Relaxed point defects in AgTeO3 (P21/c)

Each is one defect in a periodic cell, named by the atoms that it adds and removes. Nearby atoms may have rearranged, and its site needn't be the most stable one. Unless it was free, the lattice is the bulk crystal's, which may come from another functional.

One interstitial Te atom (Ag16O48Te17, charge -4), loosely relaxed in r2SCAN:
81
Lattice="6.5156 -6.9584 0.0153 6.5156 6.9584 0.0153 -0.2012 0 13.3142" pbc="T T T"
O 4.352 -2.123 0.21
O 10.716 -2.213 0.398
Ag 6.653 -2.067 0.417
O 10.913 0.565 0.354
O 4.35 0.563 0.61
Ag 6.389 4.92 0.78
Te 3.26 -0.863 1.217
Te 9.791 -0.811 1.282
O 7.178 2.526 1.479
O 8.454 4.767 1.497
Te 9.08 2.696 1.754
Te 8.716 -4.508 1.881
O 8.419 -1.962 1.943
O 6.862 -4.357 1.987
O 2.088 0.452 2.136
O 9.002 0.662 2.245
Ag 6.2 -6.464 2.617
O 4.272 -1.232 2.77
O 11.035 -0.98 2.751
Ag 6.784 -0.559 2.822
Te 5.817 2.01 2.947
O 8.774 3.128 3.567
O 8.315 -4.541 4.127
Ag 6.535 -3.247 4.306
O 3.986 3.959 4.571
O 4.378 -3.081 4.802
Te 10.517 -0.994 4.839
O 4.276 1.272 4.846
Ag 6.693 3.838 4.766
Te 3.964 -1.155 4.93
O 11.048 1.2 4.858
O 5.813 -1.014 5.044
O 5.852 5.919 5.012
Ag 6.837 1.119 5.34
Te 9.636 2.458 5.365
Te 3.073 2.546 5.492
Ag 6.48 -5.749 5.895
O 8.478 4.315 6.268
O 8.469 -2.972 6.366
O 2.113 1.227 6.489
O 8.532 0.662 6.615
O 4.096 -1.306 7.03
O 10.596 -1.306 6.958
O 4.138 2.927 7.131
O 4.008 -4.108 7.187
Ag 6.305 5.608 7.579
Ag 6.235 -1.346 7.669
Te 2.935 -2.621 7.898
Te 9.549 -2.592 7.946
O 6.869 -5.988 8.423
Te 8.662 0.865 8.502
O 8.317 -1.35 8.638
O 6.792 0.797 8.617
O 1.815 -1.277 8.662
Te 2.209 0.98 8.67
O 8.334 2.971 8.687
O 8.6 -3.947 8.947
Ag 6.069 2.963 8.996
Ag 5.956 -4.053 9.135
O 4.214 -2.604 9.341
O 4.385 4.582 9.277
O 1.722 0.967 10.62
O 8.249 0.985 10.735
Ag 6.446 -0.361 10.774
Ag 6.349 6.842 10.854
O 10.536 -0.387 11.039
O 4.738 2.589 10.978
O 4.136 -0.471 11.094
Te 4.067 4.408 11.31
O 4.342 -4.742 11.411
O 5.767 -2.515 11.449
Te 3.9 -2.416 11.417
O 5.856 4.818 11.639
Te 9.601 0.923 12.034
Ag 6.642 2.466 12.034
Te 3.142 1.007 12.073
Ag 6.223 -4.79 12.589
O 2.075 -0.453 12.851
O 8.659 2.332 12.911
O 8.504 -0.456 12.995
O 8.288 -4.665 13.255

One interstitial Te atom (Ag16O48Te17, charge +3, atomic moments summing to 0.9 μB), loosely relaxed in r2SCAN:
81
Lattice="6.5156 -6.9584 0.0153 6.5156 6.9584 0.0153 -0.2012 0 13.3142" pbc="T T T"
O 10.881 -2.206 0.227
O 4.364 -2.13 0.3
Te 6.522 0.758 0.436
O 10.905 0.554 0.541
O 4.495 0.726 0.535
Ag 6.563 -2.323 0.732
Ag 6.475 4.787 0.886
Te 3.226 -0.981 1.337
Te 9.858 -0.968 1.257
O 6.99 2.257 1.742
O 8.57 -2.245 1.809
O 8.485 4.631 1.807
O 7.064 -4.46 1.876
Te 2.401 2.429 1.988
Te 8.955 2.395 2.018
O 2.222 0.39 2.229
O 8.802 0.379 2.267
Ag 6.277 -6.495 2.652
O 11.078 -1.092 2.688
O 4.489 -1.04 2.732
Ag 6.8 -0.473 3.013
O 8.331 2.441 4.035
O 8.441 -4.495 4.064
Ag 6.356 -3.44 4.054
Ag 6.694 3.967 4.369
O 4.133 -3.075 4.524
O 4.26 3.865 4.578
Te 10.53 -1.09 4.815
O 5.843 -1.076 4.944
Te 3.972 -1.042 4.863
O 10.819 1.227 4.948
O 5.866 6.009 4.897
O 4.377 1.196 5.01
Te 3.157 2.56 5.501
Te 9.618 2.556 5.506
Ag 6.424 -5.718 5.8
Ag 6.38 1.364 5.91
O 8.584 -2.889 6.238
O 8.558 4.075 6.231
O 2.039 1.325 6.491
O 8.502 1.326 6.52
O 4.146 -1.272 6.913
O 10.647 -1.255 6.893
O 4.098 -4.022 7.153
O 4.138 2.936 7.175
Ag 6.43 -1.36 7.259
Ag 6.26 5.848 7.567
Te 3.033 -2.51 7.907
Te 9.563 -2.505 7.904
O 1.828 -1.174 8.438
O 8.359 -1.164 8.443
O 6.867 -5.91 8.569
Te 2.205 1.132 8.575
Te 8.757 1.118 8.614
O 6.896 0.999 8.664
Ag 6.099 3.216 8.698
O 8.457 3.109 8.819
O 8.5 -3.824 8.857
Ag 6.125 -3.751 9.056
O 4.332 4.566 9.293
O 4.279 -2.446 9.359
Ag 6.393 -0.686 10.118
Ag 6.58 6.452 10.594
O 1.789 1.046 10.752
O 8.459 1.188 10.798
O 4.167 -0.347 11.242
O 10.71 -0.342 11.21
Ag 6.525 2.206 11.315
Te 10.485 -2.376 11.413
O 5.824 4.477 11.448
Te 3.947 -2.379 11.479
O 5.809 -2.38 11.514
O 4.282 2.326 11.454
O 4.397 -4.599 11.701
Te 3.105 0.999 12.095
Te 9.728 0.976 12.197
Ag 6.55 -4.673 12.262
O 2.144 -0.488 12.993
O 8.57 -0.512 12.966
O 2.101 2.229 13.158
O 8.583 2.142 13.263

One interstitial Te atom (Ag16O48Te17, charge +1, atomic moments summing to 0.9 μB), loosely relaxed in r2SCAN:
81
Lattice="6.5156 -6.9584 0.0153 6.5156 6.9584 0.0153 -0.2012 0 13.3142" pbc="T T T"
O 10.859 -2.252 0.185
O 4.324 -2.222 0.253
Te 6.459 0.685 0.421
O 10.987 0.521 0.484
O 4.476 0.837 0.463
Ag 6.49 -2.319 0.834
Ag 6.435 4.627 0.805
Te 9.883 -0.967 1.23
Te 3.143 -1.014 1.335
O 7.026 2.239 1.701
O 8.615 -2.219 1.827
O 8.398 4.519 1.788
O 7.014 -4.366 1.889
Te 2.349 2.403 1.974
Te 8.96 2.407 1.952
O 2.028 0.438 2.245
O 8.874 0.384 2.22
Ag 6.23 -6.461 2.601
O 11.124 -1.102 2.653
O 4.438 -1.108 2.807
Ag 6.946 -0.575 3.12
O 8.362 2.453 4.033
O 8.442 -4.452 4.052
Ag 6.401 -3.369 4.131
Ag 6.713 3.951 4.37
O 4.16 -3.088 4.549
O 4.278 3.868 4.562
Te 10.553 -1.089 4.786
Te 3.992 -1.044 4.803
O 5.882 5.997 4.899
O 5.856 -1.061 5.01
O 4.389 1.214 4.954
O 10.839 1.222 4.953
Te 3.17 2.561 5.473
Te 9.623 2.551 5.507
Ag 6.417 -5.712 5.823
Ag 6.416 1.296 5.834
O 8.587 -2.887 6.199
O 8.551 4.057 6.252
O 2.051 1.323 6.444
O 8.513 1.314 6.502
O 10.635 -1.26 6.877
O 4.121 -1.262 6.955
O 4.098 -4.045 7.161
O 4.132 2.934 7.153
Ag 6.276 -1.256 7.555
Ag 6.239 5.798 7.625
Te 3.041 -2.515 7.917
Te 9.534 -2.513 7.873
O 8.34 -1.18 8.44
O 6.858 -5.923 8.493
O 1.808 -1.203 8.478
O 6.905 0.999 8.641
Te 2.194 1.109 8.55
Te 8.764 1.114 8.618
O 8.481 -3.84 8.813
Ag 6.059 3.137 8.808
O 8.486 3.098 8.856
Ag 6.059 -3.857 9.095
O 4.305 -2.449 9.342
O 4.306 4.541 9.26
Ag 6.486 -0.415 10.507
O 1.793 1.066 10.667
O 8.468 1.108 10.768
Ag 6.624 6.539 10.884
O 10.742 -0.372 11.166
O 4.198 -0.321 11.233
Te 10.443 -2.416 11.367
O 4.204 2.364 11.361
O 5.793 4.486 11.407
Te 3.968 -2.365 11.497
O 5.828 -2.368 11.514
O 4.43 -4.637 11.553
Ag 6.726 2.469 11.559
Te 3.083 1.025 12.064
Te 9.779 0.961 12.158
Ag 6.52 -4.658 12.251
O 2.078 -0.462 12.846
O 8.632 -0.497 12.933
O 2.036 2.244 13.123
O 8.748 2.232 13.2

One interstitial Te atom (Ag16O48Te17, charge -1, atomic moments summing to 0.8 μB), loosely relaxed in r2SCAN:
81
Lattice="6.5156 -6.9584 0.0153 6.5156 6.9584 0.0153 -0.2012 0 13.3142" pbc="T T T"
O 4.484 -2.274 0.12
O 10.8 -2.234 0.179
O 10.864 0.508 0.435
O 4.317 0.553 0.481
Ag 6.626 -2.253 0.573
Ag 6.439 4.65 0.6
Te 9.788 -0.963 1.232
Te 3.344 -1.012 1.318
O 7.06 1.992 1.631
O 8.262 4.28 1.634
O 6.857 -4.471 1.837
O 8.518 -2.235 1.761
Te 8.952 2.462 1.804
Te 2.177 2.319 1.954
O 1.995 0.393 2.208
O 8.861 0.34 2.263
Ag 12.872 0.064 2.417
O 11.039 -1.128 2.672
Ag 6.868 -0.349 2.768
Te 5.643 2.769 2.849
O 4.81 -0.712 2.962
O 8.574 2.544 3.936
O 8.269 -4.533 4.143
Ag 7.232 4.657 4.064
Ag 6.651 -2.943 4.223
O 4.309 -2.997 4.547
O 4.02 3.907 4.563
Te 10.495 -1.015 4.835
Te 4.126 -0.923 4.799
O 4.268 1.275 5.023
O 10.915 1.253 4.971
O 5.809 6.038 5.045
Ag 6.613 1.43 5.169
O 5.942 -0.915 5.27
Te 9.726 2.635 5.442
Te 3.008 2.57 5.541
Ag 6.365 -5.585 5.948
O 8.576 4.109 6.163
O 8.433 -2.905 6.32
O 8.563 1.388 6.389
O 1.969 1.307 6.557
O 10.506 -1.238 6.923
O 4.018 -1.15 6.999
O 4.115 -3.973 7.129
O 4.055 2.976 7.154
Ag 6.193 -1.212 7.694
Ag 6.129 5.824 7.68
Te 2.996 -2.474 7.872
Te 9.473 -2.532 7.948
O 1.717 -1.209 8.479
O 6.853 1.021 8.507
Te 8.7 1.136 8.498
O 6.822 -5.935 8.629
O 8.305 -1.208 8.575
Te 2.164 1.043 8.652
O 8.44 3.109 8.767
O 8.502 -3.883 8.937
Ag 6.034 3.065 9.082
Ag 6.089 -3.829 9.221
O 4.235 -2.433 9.293
O 4.299 4.525 9.289
Ag 6.551 -0.449 10.642
O 1.806 0.949 10.748
O 8.372 1.007 10.668
Ag 6.58 6.463 10.928
O 10.654 -0.484 11.165
O 4.17 -0.435 11.196
O 5.832 -2.535 11.324
Te 10.403 -2.48 11.401
O 5.749 4.385 11.441
O 4.359 -4.79 11.495
Te 3.965 -2.431 11.452
O 4.261 2.212 11.562
Te 9.637 0.881 12.084
Te 3.084 0.859 12.174
Ag 6.411 2.076 12.269
Ag 6.367 -4.841 12.435
O 2.061 -0.65 12.905
O 8.539 -0.56 12.9
O 8.578 2.194 13.046
O 1.959 2.114 13.144

One interstitial Te atom (Ag16O48Te17, charge -3, atomic moments summing to 0.8 μB), loosely relaxed in r2SCAN:
81
Lattice="6.5156 -6.9584 0.0153 6.5156 6.9584 0.0153 -0.2012 0 13.3142" pbc="T T T"
O 4.373 -2.159 0.192
O 10.727 -2.153 0.366
Ag 6.653 -2.059 0.389
O 10.853 0.617 0.405
Ag 6.433 5.11 0.65
O 4.458 0.526 0.701
Te 3.313 -0.881 1.21
Te 9.747 -0.801 1.283
O 7.045 2.578 1.424
O 8.46 4.765 1.453
Te 8.977 2.721 1.772
Te 8.73 -4.541 1.863
O 8.403 -2 1.903
O 6.878 -4.432 1.993
O 2.138 0.413 2.148
O 8.869 0.626 2.254
Ag 6.232 -6.532 2.595
O 11.003 -0.959 2.738
O 4.33 -1.306 2.755
Ag 6.767 -0.557 2.854
Te 5.733 2.031 2.853
O 8.555 3.163 3.559
O 8.391 -4.561 4.132
Ag 6.546 -3.378 4.349
O 4.128 3.894 4.591
Ag 6.766 3.87 4.606
O 4.369 -3.178 4.736
Te 10.543 -1.033 4.834
Te 3.982 -1.262 4.885
O 4.347 1.237 4.884
O 5.834 -1.094 4.997
O 11.083 1.091 5.028
O 5.882 5.861 4.958
Ag 6.706 1.089 5.401
Te 9.647 2.355 5.438
Te 3.134 2.519 5.502
Ag 6.566 -5.866 5.896
O 8.534 -2.968 6.317
O 8.469 4.23 6.267
O 2.156 1.218 6.516
O 8.506 0.801 6.618
O 10.62 -1.283 6.944
O 4.113 -1.388 6.978
O 3.975 -4.166 7.171
O 4.166 2.933 7.157
Ag 6.201 -1.339 7.709
Ag 6.262 5.664 7.714
Te 2.918 -2.635 7.892
Te 9.563 -2.57 7.927
O 6.909 -5.958 8.477
Te 8.639 0.893 8.546
O 1.834 -1.251 8.623
O 8.303 -1.322 8.562
O 6.775 0.808 8.628
Te 2.252 1.013 8.679
O 8.325 2.983 8.73
O 8.603 -3.917 8.928
Ag 6.046 2.974 9.045
Ag 6.018 -4.01 9.204
O 4.21 -2.629 9.31
O 4.368 4.644 9.274
O 1.78 1.004 10.659
O 8.233 1.033 10.749
Ag 6.457 -0.342 10.834
Ag 6.338 6.916 10.819
O 4.646 2.644 10.984
O 4.155 -0.46 11.06
O 10.542 -0.306 11.065
Te 4.035 4.488 11.317
O 5.765 -2.518 11.405
Te 3.893 -2.411 11.398
O 4.308 -4.678 11.477
O 5.843 4.856 11.588
Ag 6.583 2.504 12.015
Te 3.187 1.016 12.068
Te 9.572 0.97 12.07
Ag 6.22 -4.768 12.612
O 2.133 -0.453 12.865
O 8.592 2.365 12.938
O 8.476 -0.437 12.98
O 8.299 -4.679 13.238

One interstitial O atom (Ag16O49Te16, charge +2), loosely relaxed in r2SCAN:
81
Lattice="6.5156 -6.9584 0.0153 6.5156 6.9584 0.0153 -0.2012 0 13.3142" pbc="T T T"
O 10.823 -2.073 0.139
O 4.197 -2.341 0.238
O 4.386 0.372 0.416
O 10.729 0.629 0.498
Ag 6.366 -2.498 0.896
Te 3.184 -1.012 1.226
Te 9.69 -0.922 1.211
Ag 5.846 3.916 1.161
O 8.555 -2.44 1.692
O 7 -4.539 1.937
Te 2.359 2.417 1.887
Te 8.901 2.4 1.911
O 8.476 4.649 1.852
O 7.017 2.443 1.981
O 4.169 2.572 2.112
O 8.576 0.348 2.155
O 2.256 0.444 2.185
Ag 5.937 0.63 2.489
O 4.493 -1.1 2.624
O 10.959 -1.043 2.608
Ag 6.463 -6.411 3.047
O 8.602 -4.424 3.957
O 8.521 2.475 4.04
Ag 6.761 -3.068 4.296
Ag 6.667 3.721 4.353
O 4.347 -3.087 4.567
O 4.43 3.934 4.6
Te 10.62 -1.034 4.74
O 5.968 6.045 4.702
Te 4.106 -1.102 4.774
O 5.954 -0.976 4.818
O 4.509 1.226 4.959
O 10.979 1.227 4.963
Te 3.313 2.585 5.425
Te 9.75 2.557 5.487
Ag 6.546 1.182 5.821
Ag 6.495 -5.636 5.9
O 8.708 -2.872 6.137
O 8.663 4.067 6.214
O 2.159 1.359 6.431
O 8.641 1.308 6.472
O 4.229 -1.286 6.891
O 10.791 -1.239 6.851
O 4.212 2.955 7.146
O 4.183 -4.039 7.162
Ag 6.3 -1.224 7.664
Ag 6.323 5.748 7.697
Te 9.64 -2.467 7.832
Te 3.095 -2.508 7.888
O 8.405 -1.147 8.345
O 1.905 -1.15 8.417
O 6.952 -5.904 8.472
O 6.9 1.044 8.498
Te 2.291 1.177 8.508
Te 8.756 1.125 8.593
O 8.548 -3.8 8.758
O 8.528 3.133 8.829
Ag 5.987 -3.961 8.879
Ag 6.109 3.098 9.164
O 4.376 -2.476 9.312
O 4.36 4.618 9.257
O 8.312 1.045 10.717
Ag 6.47 -0.344 10.8
O 1.828 1.145 10.797
Ag 6.81 6.394 10.913
O 4.071 -0.423 11.106
O 10.689 -0.325 11.165
Te 10.476 -2.294 11.362
O 5.808 4.487 11.403
O 4.263 -4.631 11.54
Te 3.887 -2.472 11.45
Ag 6.831 -4.313 11.556
O 5.757 -2.415 11.578
O 4.349 2.246 11.582
Te 9.601 0.97 12.133
Te 3.168 0.905 12.16
Ag 6.45 2.269 12.216
O 8.512 -0.573 12.852
O 1.999 -0.54 12.903
O 8.444 2.207 13.135
O 2.148 2.226 13.239

One interstitial O atom (Ag16O49Te16, charge -2), loosely relaxed in r2SCAN:
81
Lattice="6.5156 -6.9584 0.0153 6.5156 6.9584 0.0153 -0.2012 0 13.3142" pbc="T T T"
O 4.297 -2.151 0.164
O 10.772 -2.199 0.159
O 10.821 0.538 0.436
O 4.231 0.594 0.44
Ag 6.36 4.698 0.841
Te 3.137 -0.926 1.13
Te 9.687 -0.957 1.19
O 8.429 4.658 1.589
O 6.942 -4.477 1.776
O 8.475 -2.256 1.762
O 7.045 2.478 1.811
Ag 6.167 -2.237 1.917
Te 8.901 2.441 1.859
O 1.955 0.359 1.997
Te 2.27 2.382 1.98
O 8.722 0.423 2.128
Ag 6.118 -6.53 2.358
O 4.296 -1.116 2.585
O 10.982 -1.1 2.584
Ag 6.351 0.816 3.068
O 3.812 1.216 3.813
O 8.366 -4.247 4.007
O 8.53 2.44 3.997
Ag 6.685 3.682 4.306
O 4.375 -3.161 4.507
O 4.41 3.754 4.536
O 5.91 -0.761 4.606
Ag 6.62 -3.031 4.71
Te 10.59 -1.142 4.754
Te 4.058 -0.646 4.773
O 5.929 5.877 4.778
O 10.912 1.074 4.872
Te 3.29 2.393 5.336
Te 9.825 2.552 5.41
Ag 6.48 -5.768 5.572
Ag 6.562 1.315 6.046
O 8.682 -2.864 6.127
O 4.447 0.919 6.054
O 8.691 4.014 6.179
O 1.958 1.375 6.34
O 8.696 1.298 6.442
O 10.723 -1.221 6.843
O 4.371 -1.434 6.862
O 4.218 -4.142 7.14
O 4.162 2.999 7.126
Ag 6.376 5.723 7.455
Te 3.177 -2.553 7.807
Te 9.596 -2.515 7.793
Ag 6.323 -1.282 7.769
O 1.943 -1.198 8.287
O 8.423 -1.168 8.413
O 6.909 -5.974 8.493
O 6.972 1.043 8.512
Te 2.247 1.124 8.469
Te 8.829 1.133 8.543
O 8.513 -3.842 8.756
O 8.569 3.114 8.78
Ag 6.135 3.159 8.953
O 4.34 4.553 9.234
Ag 6.127 -3.933 9.265
O 4.362 -2.46 9.284
O 1.911 1.026 10.571
O 8.38 1.065 10.681
Ag 6.536 6.65 10.735
Ag 6.668 -0.451 10.836
O 10.67 -0.384 11.126
O 4.22 -0.356 11.16
O 5.825 -2.475 11.417
Te 10.466 -2.402 11.354
Te 3.973 -2.344 11.437
O 5.805 4.519 11.415
O 4.348 -4.695 11.548
O 4.353 2.293 11.51
Te 9.641 0.94 12.099
Te 3.105 0.978 12.062
Ag 6.448 2.284 12.309
Ag 6.423 -4.676 12.37
O 2.014 -0.561 12.73
O 8.529 -0.542 12.827
O 2 2.214 12.996
O 8.548 2.207 13.081

One interstitial O atom (Ag16O49Te16, charge -4), loosely relaxed in r2SCAN:
81
Lattice="6.5156 -6.9584 0.0153 6.5156 6.9584 0.0153 -0.2012 0 13.3142" pbc="T T T"
O 10.721 -2.195 0.23
O 4.168 -2.238 0.321
O 10.81 0.55 0.472
O 4.197 0.605 0.506
Ag 6.309 4.728 0.926
Te 3.124 -0.944 1.201
Te 9.648 -0.917 1.237
Ag 6.252 -2.26 1.27
O 8.36 4.701 1.745
O 6.949 -4.518 1.813
O 6.983 2.491 1.781
O 8.434 -2.164 1.875
Te 8.834 2.473 1.88
O 1.936 0.349 2.07
Te 2.298 2.314 2.106
O 8.679 0.476 2.168
Ag 6.038 -6.438 2.436
O 4.32 -1.032 2.639
O 10.944 -1.04 2.639
Ag 6.015 0.744 2.793
O 3.767 1.505 3.642
O 8.27 -4.227 4.018
O 8.456 2.546 4.033
Ag 6.649 -2.846 4.215
Ag 6.697 3.869 4.367
O 4.264 -3.035 4.515
O 5.896 -0.841 4.65
O 4.364 3.878 4.561
Te 10.546 -1.084 4.794
O 10.86 1.196 4.753
O 5.884 5.993 4.814
Te 4.041 -0.891 4.869
Te 3.286 2.414 5.302
Te 9.764 2.589 5.452
Ag 6.415 -5.554 5.577
Ag 6.56 1.275 5.849
O 4.47 0.945 5.885
O 8.695 -2.915 6.157
O 1.974 1.345 6.277
O 8.701 4.055 6.281
O 8.631 1.302 6.401
O 4.37 -1.434 6.784
O 10.686 -1.227 6.877
O 4.247 -4.222 7.065
O 4.226 2.982 7.098
Ag 6.449 -1.37 7.446
Ag 6.252 5.82 7.512
Te 9.614 -2.589 7.834
Te 3.164 -2.524 7.935
O 1.82 -1.048 8.095
O 8.433 -1.271 8.436
Te 2.268 0.993 8.41
O 6.914 -5.925 8.48
O 6.878 0.84 8.514
Te 8.708 1.128 8.554
O 8.615 -3.911 8.802
O 8.3 3.006 8.759
Ag 6.06 3.097 8.776
Ag 6.147 -4.008 9.092
O 4.362 4.517 9.276
O 5.21 -2.186 9.659
O 2.019 0.758 10.507
Ag 6.881 -0.728 10.676
O 8.386 1.048 10.699
Ag 6.55 6.597 10.821
O 10.659 -0.429 11.168
O 4.395 -0.319 11.307
Te 10.456 -2.458 11.405
Te 4.335 -2.315 11.404
O 4.404 -4.772 11.523
O 4.351 2.281 11.528
O 5.788 4.501 11.517
O 6.052 -2.435 12.108
Te 3.121 0.921 12.081
Te 9.651 0.932 12.115
Ag 6.431 -4.844 12.35
Ag 6.472 2.238 12.258
O 2.02 -0.591 12.786
O 8.509 -0.521 12.865
O 1.991 2.189 12.864
O 8.561 2.218 13.08

One interstitial O atom (Ag16O49Te16, charge +1, atomic moments summing to 1 μB), loosely relaxed in r2SCAN:
81
Lattice="6.5156 -6.9584 0.0153 6.5156 6.9584 0.0153 -0.2012 0 13.3142" pbc="T T T"
O 10.831 -2.076 0.136
O 4.178 -2.329 0.217
O 4.384 0.38 0.409
O 10.751 0.622 0.506
Ag 6.366 -2.498 0.853
Te 3.179 -1.001 1.211
Te 9.706 -0.928 1.215
Ag 5.852 3.924 1.19
O 8.57 -2.429 1.707
O 7.014 -4.515 1.942
Te 2.366 2.43 1.893
Te 8.916 2.386 1.928
O 8.476 4.659 1.857
O 7.037 2.437 2.004
O 4.178 2.585 2.104
O 8.6 0.341 2.172
O 2.271 0.454 2.181
Ag 5.952 0.615 2.49
O 4.49 -1.106 2.608
O 10.976 -1.066 2.607
Ag 6.451 -6.425 3.021
O 8.609 -4.432 3.962
O 8.53 2.428 4.058
Ag 6.72 -3.128 4.26
Ag 6.738 3.822 4.337
O 4.325 -3.101 4.545
O 4.428 3.917 4.606
Te 10.618 -1.059 4.746
O 5.963 6.029 4.726
Te 4.096 -1.106 4.752
O 5.942 -1.008 4.805
O 4.497 1.208 4.957
O 10.984 1.219 4.975
Te 3.312 2.575 5.434
Te 9.757 2.546 5.502
Ag 6.573 1.176 5.756
Ag 6.491 -5.657 5.918
O 8.691 -2.887 6.134
O 8.658 4.056 6.206
O 2.155 1.345 6.433
O 8.657 1.3 6.496
O 10.77 -1.248 6.849
O 4.216 -1.281 6.869
O 4.201 -4.031 7.159
O 4.212 2.943 7.152
Ag 6.302 -1.185 7.61
Ag 6.298 5.744 7.722
Te 9.63 -2.483 7.822
Te 3.1 -2.509 7.873
O 8.403 -1.153 8.336
O 1.904 -1.151 8.397
O 6.95 -5.901 8.484
O 6.913 1.039 8.531
Te 2.284 1.159 8.519
Te 8.767 1.124 8.603
O 8.55 -3.806 8.765
O 8.536 3.132 8.824
Ag 6.093 -3.836 8.908
Ag 6.114 3.097 9.175
O 4.347 4.619 9.248
O 4.362 -2.449 9.298
O 8.321 1.052 10.739
Ag 6.424 -0.301 10.752
O 1.831 1.156 10.791
Ag 6.749 6.453 10.868
O 4.053 -0.416 11.104
O 10.685 -0.328 11.173
Te 3.88 -2.463 11.432
Te 10.472 -2.306 11.371
O 5.804 4.494 11.383
O 5.742 -2.406 11.546
O 4.265 -4.634 11.568
O 4.345 2.251 11.587
Ag 6.765 -4.369 11.671
Te 3.158 0.914 12.16
Te 9.602 0.965 12.152
Ag 6.453 2.274 12.221
O 8.516 -0.578 12.87
O 1.98 -0.53 12.899
O 2.146 2.237 13.242
O 8.453 2.195 13.16

One interstitial O atom (Ag16O49Te16, charge -1, atomic moments summing to 1 μB), loosely relaxed in r2SCAN:
81
Lattice="6.5156 -6.9584 0.0153 6.5156 6.9584 0.0153 -0.2012 0 13.3142" pbc="T T T"
O 4.25 -2.169 0.162
O 10.737 -2.2 0.167
O 4.21 0.595 0.426
O 10.77 0.546 0.454
Ag 6.342 4.622 0.795
Te 3.124 -0.917 1.114
Te 9.635 -0.961 1.195
O 8.416 4.648 1.577
O 6.927 -4.508 1.754
O 8.434 -2.26 1.786
Te 8.896 2.454 1.82
O 7.029 2.493 1.875
O 1.964 0.363 2.005
Te 2.259 2.432 1.972
Ag 5.949 -2.572 2.142
O 8.661 0.43 2.127
Ag 12.71 0.27 2.195
O 4.286 -1.121 2.58
O 10.95 -1.065 2.585
Ag 6.412 0.848 3.128
O 3.874 1.223 3.767
O 8.384 -4.234 3.977
O 8.62 2.512 3.982
Ag 6.769 3.754 4.382
O 4.528 -3.184 4.527
O 5.96 -0.766 4.535
O 4.442 3.772 4.508
Te 10.621 -1.117 4.74
Te 4.089 -0.601 4.73
O 5.96 5.902 4.769
O 10.975 1.084 4.89
Ag 6.612 -2.956 5.211
Te 3.32 2.417 5.29
Te 9.888 2.568 5.417
Ag 6.541 -5.787 5.54
O 4.531 0.95 6.001
Ag 6.617 1.309 6.037
O 8.674 -2.848 6.085
O 8.757 4.043 6.147
O 2.024 1.339 6.257
O 8.726 1.325 6.418
O 10.731 -1.235 6.843
O 4.389 -1.394 6.871
O 4.258 -4.124 7.149
O 4.145 3.002 7.086
Ag 6.34 5.72 7.559
Te 3.201 -2.53 7.802
Te 9.591 -2.516 7.784
Ag 6.325 -1.282 7.789
O 1.951 -1.185 8.278
O 6.919 -5.959 8.417
O 8.417 -1.16 8.384
Te 2.254 1.116 8.465
O 6.972 1.085 8.467
Te 8.83 1.157 8.546
O 8.497 -3.838 8.724
O 8.586 3.133 8.765
Ag 6.15 3.167 9.071
O 4.316 4.537 9.237
Ag 6.135 -3.942 9.288
O 4.373 -2.446 9.287
O 1.894 0.998 10.53
O 8.36 1.054 10.66
Ag 6.511 6.662 10.785
Ag 6.657 -0.469 10.864
O 10.649 -0.387 11.133
O 4.198 -0.354 11.156
O 5.797 -2.484 11.428
Te 10.426 -2.403 11.367
Te 3.945 -2.34 11.433
O 5.768 4.513 11.427
O 4.314 2.297 11.488
O 4.306 -4.698 11.562
Te 9.609 0.926 12.103
Te 3.075 0.974 12.052
Ag 6.421 2.244 12.208
Ag 6.387 -4.672 12.367
O 1.98 -0.56 12.721
O 8.488 -0.553 12.816
O 1.966 2.22 12.953
O 8.476 2.191 13.066

One interstitial O atom (Ag16O49Te16, charge -3, atomic moments summing to 0.9 μB), loosely relaxed in r2SCAN:
81
Lattice="6.5156 -6.9584 0.0153 6.5156 6.9584 0.0153 -0.2012 0 13.3142" pbc="T T T"
O 4.287 -2.16 0.166
O 10.746 -2.186 0.183
O 4.241 0.594 0.432
O 10.799 0.553 0.446
Ag 6.34 4.715 0.849
Te 3.142 -0.912 1.118
Te 9.651 -0.948 1.192
O 6.912 -4.504 1.633
O 8.429 4.665 1.57
O 8.438 -2.234 1.79
O 7.036 2.505 1.783
Te 8.89 2.452 1.836
O 1.963 0.367 1.99
Te 2.235 2.413 1.966
Ag 6.017 -2.491 2.093
O 8.675 0.442 2.114
Ag 6.154 -6.578 2.358
O 4.288 -1.14 2.578
O 10.951 -1.053 2.584
Ag 6.303 0.869 3.051
O 3.899 1.165 3.771
O 8.266 -4.335 3.905
O 8.536 2.49 3.981
Ag 6.701 3.71 4.323
O 4.473 3.829 4.444
O 4.406 -3.149 4.518
O 5.93 -0.784 4.575
Te 10.613 -1.17 4.748
Te 4.081 -0.685 4.782
O 10.916 1.12 4.844
O 5.953 5.937 4.758
Ag 6.674 -2.994 4.937
Te 3.326 2.339 5.278
Te 9.829 2.564 5.404
Ag 6.425 -5.745 5.664
Ag 6.567 1.289 6.022
O 4.461 0.855 6.075
O 8.611 -2.674 6.197
O 8.705 4.028 6.172
O 1.9 1.303 6.399
O 8.691 1.308 6.427
O 4.402 -1.475 6.88
O 10.765 -1.207 6.86
O 4.214 -4.158 7.143
O 4.217 3.042 7.196
Ag 6.405 5.731 7.446
Ag 6.397 -1.343 7.711
Te 3.186 -2.571 7.818
Te 9.608 -2.493 7.8
O 1.964 -1.207 8.289
Te 2.247 1.139 8.422
O 8.465 -1.142 8.512
O 6.974 1.019 8.51
Te 8.831 1.12 8.546
O 6.905 -5.985 8.553
O 8.508 -3.83 8.751
Ag 6.101 3.148 8.811
O 8.551 3.111 8.769
Ag 6.154 -3.926 9.303
O 4.36 -2.493 9.302
O 4.344 4.587 9.277
O 1.929 1.021 10.575
O 8.389 1.066 10.675
Ag 6.554 6.626 10.699
Ag 6.646 -0.441 10.794
O 10.669 -0.38 11.135
O 4.225 -0.365 11.161
Te 10.473 -2.396 11.348
O 5.821 -2.478 11.429
Te 3.969 -2.346 11.446
O 4.341 -4.699 11.55
O 4.374 2.285 11.492
O 5.808 4.539 11.465
Te 9.637 0.934 12.106
Te 3.109 0.983 12.053
Ag 6.448 2.279 12.292
Ag 6.431 -4.688 12.352
O 2.017 -0.56 12.727
O 8.501 -0.534 12.821
O 2.024 2.241 12.954
O 8.539 2.221 13.063
